Relaxed structures from a DFT study of W on Cu's site at the 1/2⟨110⟩ edge dislocation in Cu (Fm-3m)

They can include metastable forms and reference structures, such as a clean host or a free molecule. Learned potentials proposed many of the starting structures, and made any amorphous part.

The defect in the perfect supercell (Cu287W), relaxed in PBEsol with the first 48 atoms held:
288
Lattice="20.1574 0 0 10.0787 18.5157 0 0 0 8.7284" pbc="T T T"
Cu 5.039 6.172 0
Cu 7.559 6.172 0
Cu 10.079 6.172 0
Cu 12.598 6.172 0
Cu 8.819 2.057 0.727
Cu 16.378 8.229 0.727
Cu 18.898 8.229 0.727
Cu 21.417 8.229 0.727
Cu 18.898 14.401 0.727
Cu 7.559 4.115 1.455
Cu 10.079 4.115 1.455
Cu 17.638 10.287 1.455
Cu 20.157 10.287 1.455
Cu 8.819 0 2.182
Cu 6.299 6.172 2.182
Cu 8.819 6.172 2.182
Cu 11.339 6.172 2.182
Cu 18.898 12.344 2.182
Cu 15.118 8.229 2.91
Cu 17.638 8.229 2.91
Cu 20.157 8.229 2.91
Cu 22.677 8.229 2.91
Cu 8.819 4.115 3.637
Cu 18.898 10.287 3.637
Cu 5.039 6.172 4.364
Cu 7.559 6.172 4.364
Cu 10.079 6.172 4.364
Cu 12.598 6.172 4.364
Cu 8.819 2.057 5.092
Cu 16.378 8.229 5.092
Cu 18.898 8.229 5.092
Cu 21.417 8.229 5.092
Cu 18.898 14.401 5.092
Cu 7.559 4.115 5.819
Cu 10.079 4.115 5.819
Cu 17.638 10.287 5.819
Cu 20.157 10.287 5.819
Cu 8.819 0 6.546
Cu 6.299 6.172 6.546
Cu 8.819 6.172 6.546
Cu 11.339 6.172 6.546
Cu 18.898 12.344 6.546
Cu 15.118 8.229 7.274
Cu 17.638 8.229 7.274
Cu 20.157 8.229 7.274
Cu 22.677 8.229 7.274
Cu 8.819 4.115 8.001
Cu 18.898 10.287 8.001
Cu 0.021 0.037 0.009
Cu 2.534 0.007 0.003
Cu 5.046 0.003 0
Cu 7.561 0.002 0.001
Cu 10.076 0.001 0.001
Cu 12.591 0.001 0.002
Cu 15.102 0.005 0.004
Cu 17.616 0.035 0.009
Cu 7.559 12.331 0.007
Cu 10.082 12.329 0.008
Cu 12.602 12.342 -0.001
Cu 15.122 12.344 -0.001
Cu 22.676 12.342 0
Cu 25.197 12.342 -0.001
Cu 1.273 2.079 0.731
Cu 3.785 2.061 0.729
Cu 6.301 2.058 0.729
Cu 11.336 2.058 0.729
Cu 13.85 2.061 0.729
Cu 16.363 2.077 0.731
Cu 18.896 2.076 0.722
Cu 6.299 8.229 0.73
Cu 8.819 8.226 0.731
Cu 11.339 8.228 0.73
Cu 13.86 8.227 0.728
Cu 23.935 8.227 0.728
Cu 11.346 14.399 0.73
Cu 13.864 14.402 0.725
Cu 16.382 14.401 0.725
Cu 21.416 14.4 0.727
Cu 23.936 14.4 0.726
Cu 26.454 14.399 0.73
Cu 8.822 14.369 0.751
Cu 2.526 4.127 1.457
Cu 5.04 4.115 1.456
Cu 12.596 4.114 1.456
Cu 15.11 4.125 1.457
Cu 17.635 4.121 1.452
Cu 20.158 4.121 1.452
Cu 7.56 10.283 1.46
Cu 10.08 10.282 1.461
Cu 12.601 10.285 1.455
Cu 15.119 10.288 1.454
Cu 22.677 10.287 1.454
Cu 25.196 10.285 1.456
Cu 10.104 16.461 1.488
Cu 12.62 16.462 1.451
Cu 15.127 16.46 1.458
Cu 17.64 16.459 1.454
Cu 20.155 16.458 1.454
Cu 22.669 16.458 1.459
Cu 25.178 16.459 1.45
Cu 27.701 16.458 1.488
Cu 1.273 0.009 2.186
Cu 3.789 0.005 2.185
Cu 6.303 0.003 2.184
Cu 11.334 0.002 2.184
Cu 13.848 0.002 2.186
Cu 16.365 0.006 2.186
Cu 18.897 0.007 2.175
Cu 3.783 6.176 2.184
Cu 13.855 6.175 2.184
Cu 16.377 6.174 2.181
Cu 18.897 6.178 2.178
Cu 21.418 6.175 2.18
Cu 8.82 12.327 2.202
Cu 11.341 12.343 2.185
Cu 13.861 12.346 2.18
Cu 16.381 12.344 2.18
Cu 21.416 12.343 2.18
Cu 23.937 12.344 2.18
Cu 26.456 12.342 2.185
Cu 2.525 2.062 2.91
Cu 5.043 2.061 2.913
Cu 7.56 2.059 2.911
Cu 10.077 2.059 2.911
Cu 12.594 2.058 2.914
Cu 15.112 2.059 2.91
Cu 17.634 2.061 2.901
Cu 20.158 2.061 2.901
Cu 5.04 8.231 2.911
Cu 7.559 8.227 2.911
Cu 10.079 8.227 2.912
Cu 12.598 8.231 2.911
Cu 10.083 14.397 2.922
Cu 12.604 14.402 2.908
Cu 15.124 14.401 2.906
Cu 17.64 14.401 2.909
Cu 20.157 14.4 2.909
Cu 22.673 14.399 2.907
Cu 25.192 14.4 2.909
Cu 27.714 14.396 2.923
Cu 3.78 4.115 3.639
Cu 6.301 4.117 3.639
Cu 11.337 4.116 3.638
Cu 13.856 4.113 3.639
Cu 16.376 4.115 3.634
Cu 18.897 4.126 3.627
Cu 21.416 4.116 3.634
Cu 6.3 10.285 3.64
Cu 8.82 10.275 3.646
Cu 11.34 10.286 3.639
Cu 13.86 10.288 3.635
Cu 16.38 10.285 3.636
Cu 21.416 10.284 3.635
Cu 23.936 10.286 3.635
Cu 11.366 16.459 3.638
Cu 13.868 16.46 3.636
Cu 16.384 16.459 3.637
Cu 18.898 16.458 3.637
Cu 21.412 16.458 3.637
Cu 23.927 16.457 3.637
Cu 26.43 16.457 3.635
Cu 28.977 16.458 3.637
Cu 0.003 0.005 4.351
Cu 2.525 0.001 4.365
Cu 5.044 0.002 4.367
Cu 7.56 0.001 4.365
Cu 10.077 0 4.364
Cu 12.593 0 4.368
Cu 15.112 -0.001 4.366
Cu 17.634 0.004 4.352
Cu 15.118 6.17 4.363
Cu 17.637 6.174 4.362
Cu 20.158 6.174 4.363
Cu 22.676 6.17 4.362
Cu 7.559 12.34 4.372
Cu 10.082 12.34 4.372
Cu 12.605 12.342 4.364
Cu 15.123 12.343 4.36
Cu 17.64 12.343 4.363
Cu 20.157 12.342 4.363
Cu 22.674 12.34 4.361
Cu 25.192 12.339 4.364
Cu 1.26 2.059 5.088
Cu 3.78 2.057 5.094
Cu 6.301 2.058 5.094
Cu 11.336 2.057 5.094
Cu 13.856 2.055 5.094
Cu 16.376 2.058 5.089
Cu 18.897 2.074 5.072
Cu 6.298 8.226 5.093
Cu 8.819 8.223 5.096
Cu 11.339 8.227 5.093
Cu 13.861 8.226 5.09
Cu 23.934 8.225 5.09
Cu 8.82 14.394 5.098
Cu 11.352 14.395 5.088
Cu 13.868 14.399 5.088
Cu 16.383 14.4 5.09
Cu 21.414 14.399 5.09
Cu 23.928 14.396 5.089
Cu 26.444 14.392 5.088
Cu 2.521 4.116 5.818
Cu 5.039 4.114 5.819
Cu 12.598 4.113 5.819
Cu 15.115 4.116 5.819
Cu 17.636 4.119 5.813
Cu 20.157 4.118 5.813
Cu 7.559 10.28 5.821
Cu 10.081 10.28 5.822
Cu 12.607 10.276 5.816
Cu 15.121 10.287 5.817
Cu 22.676 10.286 5.818
Cu 25.19 10.274 5.817
Cu 10.095 16.459 5.786
Cu 12.618 16.457 5.823
Cu 15.126 16.459 5.815
Cu 17.64 16.459 5.819
Cu 20.156 16.458 5.819
Cu 22.668 16.457 5.816
Cu 25.176 16.455 5.823
Cu 27.692 16.456 5.785
Cu 1.263 0.002 6.543
Cu 3.781 0.001 6.548
Cu 6.301 0.001 6.547
Cu 11.335 0 6.548
Cu 13.853 -0.001 6.548
Cu 16.371 0.002 6.544
Cu 18.895 0.032 6.523
Cu 3.781 6.174 6.546
Cu 13.857 6.174 6.546
Cu 16.378 6.173 6.544
Cu 18.897 6.175 6.543
Cu 21.418 6.172 6.544
Cu 11.354 12.324 6.543
Cu 13.866 12.341 6.545
Cu 16.381 12.344 6.544
Cu 21.416 12.343 6.545
Cu 23.932 12.34 6.545
Cu 26.444 12.322 6.543
Cu 8.821 12.325 6.551
Cu 2.52 2.059 7.274
Cu 5.041 2.058 7.274
Cu 7.559 2.059 7.275
Cu 10.077 2.058 7.275
Cu 12.595 2.057 7.274
Cu 15.115 2.059 7.274
Cu 17.635 2.072 7.266
Cu 20.158 2.07 7.266
Cu 5.04 8.229 7.276
Cu 7.558 8.225 7.275
Cu 10.079 8.225 7.276
Cu 12.598 8.229 7.276
Cu 10.1 14.366 7.264
Cu 12.615 14.396 7.269
Cu 15.125 14.4 7.272
Cu 17.641 14.4 7.273
Cu 20.156 14.4 7.273
Cu 22.671 14.399 7.274
Cu 25.183 14.394 7.27
Cu 27.695 14.364 7.264
Cu 3.78 4.117 8
Cu 6.3 4.116 8.001
Cu 11.338 4.115 8.001
Cu 13.856 4.116 8.002
Cu 16.376 4.118 7.999
Cu 18.897 4.127 7.996
Cu 21.417 4.119 7.998
Cu 6.3 10.282 8.004
Cu 8.819 10.274 8.006
Cu 11.34 10.283 8.003
Cu 13.861 10.285 8
Cu 16.379 10.286 8.001
Cu 21.417 10.286 8.001
Cu 23.936 10.284 8.002
Cu 11.381 16.459 8.003
Cu 13.889 16.459 8.001
Cu 16.389 16.459 8
Cu 18.898 16.459 8.001
Cu 21.407 16.458 8.002
Cu 23.907 16.457 8.001
Cu 26.415 16.458 7.999
W 28.977 16.458 8.001
Cu 15.118 6.172 8.727
Cu 17.637 6.176 8.726
Cu 20.158 6.175 8.727
Cu 22.676 6.172 8.726
Cu 17.64 12.343 8.727
Cu 20.158 12.343 8.727
